Relaxed structures from a DFT study of a single Ru adatom at a B step (with a triangular microfacet), with Mg in every third site of its edge, of Ru(0001)

They can include metastable forms and reference structures, such as a clean host or a free molecule. Learned potentials proposed many of the starting structures, and made any amorphous part.

A clean slab (MgRu107, net moment 2.6 μB), relaxed in r2SCAN+rVV10 with the first 54 atoms held:
108
Lattice="8.0898 0 0 0 19.1606 0 0 0 24.7" pbc="T T F"
Ru 1.347 0.453 2
Ru 4.044 0.453 2
Ru 6.74 0.453 2
Ru 1.347 11.552 2.346
Ru 4.044 11.552 2.346
Ru 6.74 11.552 2.346
Ru 2.696 2.73 2.518
Ru 5.392 2.73 2.518
Ru 8.089 2.73 2.518
Ru 2.696 13.829 2.864
Ru 5.392 13.829 2.864
Ru 8.089 13.829 2.864
Ru 1.347 5.007 3.037
Ru 4.044 5.007 3.037
Ru 6.74 5.007 3.037
Ru 1.347 16.106 3.382
Ru 4.044 16.106 3.382
Ru 6.74 16.106 3.382
Ru 2.696 7.284 3.555
Ru 5.392 7.284 3.555
Ru 8.089 7.284 3.555
Ru 2.696 18.383 3.901
Ru 5.392 18.383 3.901
Ru 8.089 18.383 3.901
Ru 1.347 9.561 4.074
Ru 4.044 9.561 4.074
Ru 6.74 9.561 4.074
Ru 1.347 1.499 4.419
Ru 4.044 1.499 4.419
Ru 6.74 1.499 4.419
Ru 2.696 11.838 4.592
Ru 5.392 11.838 4.592
Ru 8.089 11.838 4.592
Ru 2.696 3.776 4.937
Ru 5.392 3.776 4.937
Ru 8.089 3.776 4.937
Ru 1.347 14.116 5.11
Ru 4.044 14.116 5.11
Ru 6.74 14.116 5.11
Ru 1.347 6.053 5.456
Ru 4.044 6.053 5.456
Ru 6.74 6.053 5.456
Ru 2.696 16.393 5.629
Ru 5.392 16.393 5.629
Ru 8.089 16.393 5.629
Ru 2.696 8.33 5.974
Ru 5.392 8.33 5.974
Ru 8.089 8.33 5.974
Ru 1.347 18.67 6.147
Ru 4.044 18.67 6.147
Ru 6.74 18.67 6.147
Ru 1.347 10.608 6.493
Ru 4.044 10.608 6.493
Ru 6.74 10.608 6.493
Ru 2.696 1.808 6.669
Ru 5.393 1.806 6.668
Ru 8.088 1.806 6.668
Ru 2.696 12.891 7.02
Ru 5.4 12.9 7.003
Ru 8.081 12.9 7.003
Ru 1.347 4.068 7.19
Ru 4.044 4.068 7.19
Ru 6.74 4.069 7.192
Ru 1.348 15.184 7.528
Ru 4.044 15.184 7.528
Ru 6.74 15.181 7.537
Ru 2.696 6.336 7.692
Ru 5.393 6.348 7.698
Ru 8.088 6.348 7.698
Ru 2.696 17.443 8.037
Ru 5.394 17.45 8.037
Ru 8.087 17.45 8.037
Ru 1.348 8.622 8.219
Ru 4.043 8.622 8.219
Ru 6.74 8.623 8.215
Ru 1.349 0.563 8.562
Ru 4.042 0.563 8.562
Ru 6.74 0.558 8.559
Ru 0.01 10.887 8.728
Ru 2.696 10.925 8.73
Ru 5.381 10.887 8.728
Ru 0 2.877 9.092
Ru 2.696 2.868 9.085
Ru 5.391 2.877 9.092
Ru 1.347 13.213 9.245
Ru 4.044 13.213 9.245
Ru 6.74 13.228 9.287
Ru 1.341 5.131 9.533
Ru 4.05 5.131 9.533
Ru 6.74 5.111 9.529
Ru 2.696 15.44 9.699
Ru 0 15.462 9.708
Ru 5.391 15.462 9.708
Ru 0.017 7.425 10.05
Ru 2.696 7.39 10.036
Ru 5.375 7.425 10.05
Ru 1.349 17.775 10.211
Ru 4.042 17.775 10.211
Ru 6.74 17.769 10.21
Ru 1.336 9.635 10.549
Ru 4.055 9.635 10.549
Ru 6.74 9.672 10.553
Ru 2.696 0.77 10.686
Ru 5.393 0.771 10.684
Ru 8.088 0.771 10.684
Ru 5.471 11.861 11.013
Ru 8.01 11.861 11.013
Mg 2.696 12.04 11.409

A clean slab (MgRu107), relaxed in PBEsol with the first 54 atoms held:
108
Lattice="8.0733 0 0 0 19.1215 0 0 0 24.6496" pbc="T T F"
Ru 1.345 0.452 1.996
Ru 4.036 0.452 1.996
Ru 6.727 0.452 1.996
Ru 1.345 11.528 2.341
Ru 4.036 11.528 2.341
Ru 6.727 11.528 2.341
Ru 2.69 2.725 2.513
Ru 5.381 2.725 2.513
Ru 8.072 2.725 2.513
Ru 2.69 13.8 2.858
Ru 5.381 13.8 2.858
Ru 8.072 13.8 2.858
Ru 1.345 4.997 3.03
Ru 4.036 4.997 3.03
Ru 6.727 4.997 3.03
Ru 1.345 16.073 3.375
Ru 4.036 16.073 3.375
Ru 6.727 16.073 3.375
Ru 2.69 7.269 3.548
Ru 5.381 7.269 3.548
Ru 8.072 7.269 3.548
Ru 2.69 18.345 3.893
Ru 5.381 18.345 3.893
Ru 8.072 18.345 3.893
Ru 1.345 9.542 4.065
Ru 4.036 9.542 4.065
Ru 6.727 9.542 4.065
Ru 1.345 1.496 4.41
Ru 4.036 1.496 4.41
Ru 6.727 1.496 4.41
Ru 2.69 11.814 4.582
Ru 5.381 11.814 4.582
Ru 8.072 11.814 4.582
Ru 2.69 3.769 4.927
Ru 5.381 3.769 4.927
Ru 8.072 3.769 4.927
Ru 1.345 14.087 5.1
Ru 4.036 14.087 5.1
Ru 6.727 14.087 5.1
Ru 1.345 6.041 5.445
Ru 4.036 6.041 5.445
Ru 6.727 6.041 5.445
Ru 2.69 16.359 5.617
Ru 5.381 16.359 5.617
Ru 8.072 16.359 5.617
Ru 2.69 8.313 5.962
Ru 5.381 8.313 5.962
Ru 8.072 8.313 5.962
Ru 1.345 18.632 6.134
Ru 4.036 18.632 6.134
Ru 6.727 18.632 6.134
Ru 1.345 10.586 6.479
Ru 4.036 10.586 6.479
Ru 6.727 10.586 6.479
Ru 2.69 1.803 6.657
Ru 5.382 1.801 6.656
Ru 8.071 1.801 6.656
Ru 2.69 12.863 7.006
Ru 5.389 12.872 6.989
Ru 8.065 12.872 6.989
Ru 1.344 4.059 7.178
Ru 4.036 4.059 7.178
Ru 6.727 4.061 7.179
Ru 6.727 15.148 7.524
Ru 1.345 15.15 7.515
Ru 4.036 15.15 7.515
Ru 2.69 6.322 7.677
Ru 5.382 6.332 7.683
Ru 8.072 6.332 7.683
Ru 2.69 17.405 8.021
Ru 5.382 17.412 8.021
Ru 8.071 17.412 8.021
Ru 1.346 8.603 8.205
Ru 4.034 8.603 8.205
Ru 6.727 8.603 8.199
Ru 1.346 0.562 8.544
Ru 4.035 0.562 8.544
Ru 6.727 0.558 8.54
Ru 0.01 10.864 8.711
Ru 2.69 10.9 8.715
Ru 5.37 10.864 8.711
Ru 0 2.867 9.078
Ru 2.69 2.859 9.072
Ru 5.381 2.867 9.078
Ru 1.344 13.182 9.228
Ru 4.037 13.182 9.228
Ru 6.727 13.198 9.267
Ru 1.339 5.122 9.517
Ru 4.042 5.122 9.517
Ru 6.727 5.104 9.513
Ru 0 15.431 9.693
Ru 2.69 15.41 9.684
Ru 5.38 15.431 9.693
Ru 0.015 7.405 10.031
Ru 2.69 7.372 10.019
Ru 5.366 7.405 10.031
Ru 1.346 17.733 10.19
Ru 4.034 17.733 10.19
Ru 6.727 17.728 10.189
Ru 1.331 9.611 10.531
Ru 4.049 9.611 10.531
Ru 6.727 9.645 10.534
Ru 2.69 0.762 10.662
Ru 5.382 0.763 10.66
Ru 8.071 0.763 10.66
Ru 5.463 11.831 10.993
Ru 7.99 11.831 10.993
Mg 2.69 12.008 11.388

A clean slab (MgRu107), relaxed in RPBE with the first 54 atoms held:
108
Lattice="8.2032 0 0 0 19.4292 0 0 0 25.0463" pbc="T T F"
Ru 1.366 0.46 2.028
Ru 4.101 0.46 2.028
Ru 6.835 0.46 2.028
Ru 1.366 11.714 2.379
Ru 4.101 11.714 2.379
Ru 6.835 11.714 2.379
Ru 2.733 2.769 2.554
Ru 5.468 2.769 2.554
Ru 8.202 2.769 2.554
Ru 2.733 14.023 2.904
Ru 5.468 14.023 2.904
Ru 8.202 14.023 2.904
Ru 1.366 5.077 3.079
Ru 4.101 5.077 3.079
Ru 6.835 5.077 3.079
Ru 1.366 16.331 3.43
Ru 4.101 16.331 3.43
Ru 6.835 16.331 3.43
Ru 2.733 7.386 3.605
Ru 5.468 7.386 3.605
Ru 8.202 7.386 3.605
Ru 2.733 18.64 3.955
Ru 5.468 18.64 3.955
Ru 8.202 18.64 3.955
Ru 1.366 9.695 4.131
Ru 4.101 9.695 4.131
Ru 6.835 9.695 4.131
Ru 1.366 1.52 4.481
Ru 4.101 1.52 4.481
Ru 6.835 1.52 4.481
Ru 2.733 12.005 4.656
Ru 5.468 12.005 4.656
Ru 8.202 12.005 4.656
Ru 2.733 3.829 5.007
Ru 5.468 3.829 5.007
Ru 8.202 3.829 5.007
Ru 1.366 14.313 5.182
Ru 4.101 14.313 5.182
Ru 6.835 14.313 5.182
Ru 1.366 6.138 5.532
Ru 4.101 6.138 5.532
Ru 6.835 6.138 5.532
Ru 2.733 16.622 5.707
Ru 5.468 16.622 5.707
Ru 8.202 16.622 5.707
Ru 2.733 8.447 6.058
Ru 5.468 8.447 6.058
Ru 8.202 8.447 6.058
Ru 1.366 18.931 6.233
Ru 4.101 18.931 6.233
Ru 6.835 18.931 6.233
Ru 1.366 10.756 6.584
Ru 4.101 10.756 6.584
Ru 6.835 10.756 6.584
Ru 2.733 1.832 6.761
Ru 5.469 1.83 6.76
Ru 8.201 1.83 6.76
Ru 2.733 13.07 7.116
Ru 5.476 13.08 7.098
Ru 8.194 13.08 7.098
Ru 1.366 4.125 7.291
Ru 4.101 4.125 7.291
Ru 6.835 4.127 7.292
Ru 1.366 15.396 7.634
Ru 4.101 15.396 7.634
Ru 6.835 15.393 7.643
Ru 2.733 6.425 7.799
Ru 5.469 6.436 7.805
Ru 8.201 6.436 7.805
Ru 2.733 17.686 8.148
Ru 5.469 17.694 8.148
Ru 8.201 17.694 8.148
Ru 1.367 8.742 8.337
Ru 4.099 8.742 8.337
Ru 6.835 8.743 8.331
Ru 1.368 0.572 8.684
Ru 4.099 0.572 8.684
Ru 6.835 0.568 8.68
Ru 2.733 11.075 8.849
Ru 0.01 11.039 8.853
Ru 5.456 11.039 8.853
Ru 0 2.915 9.213
Ru 2.733 2.907 9.205
Ru 5.467 2.915 9.213
Ru 1.364 13.397 9.368
Ru 4.103 13.397 9.368
Ru 6.835 13.41 9.416
Ru 1.359 5.204 9.662
Ru 4.107 5.204 9.662
Ru 6.835 5.184 9.658
Ru 0 15.679 9.84
Ru 2.733 15.655 9.832
Ru 5.467 15.679 9.84
Ru 0.016 7.528 10.188
Ru 2.733 7.493 10.174
Ru 5.451 7.528 10.188
Ru 1.368 18.021 10.349
Ru 4.099 18.021 10.349
Ru 6.835 18.016 10.349
Ru 1.353 9.765 10.698
Ru 4.114 9.765 10.698
Ru 6.835 9.806 10.701
Ru 2.733 0.77 10.836
Ru 5.469 0.771 10.834
Ru 8.201 0.771 10.834
Ru 5.551 12.024 11.171
Ru 8.119 12.024 11.171
Mg 2.733 12.2 11.553
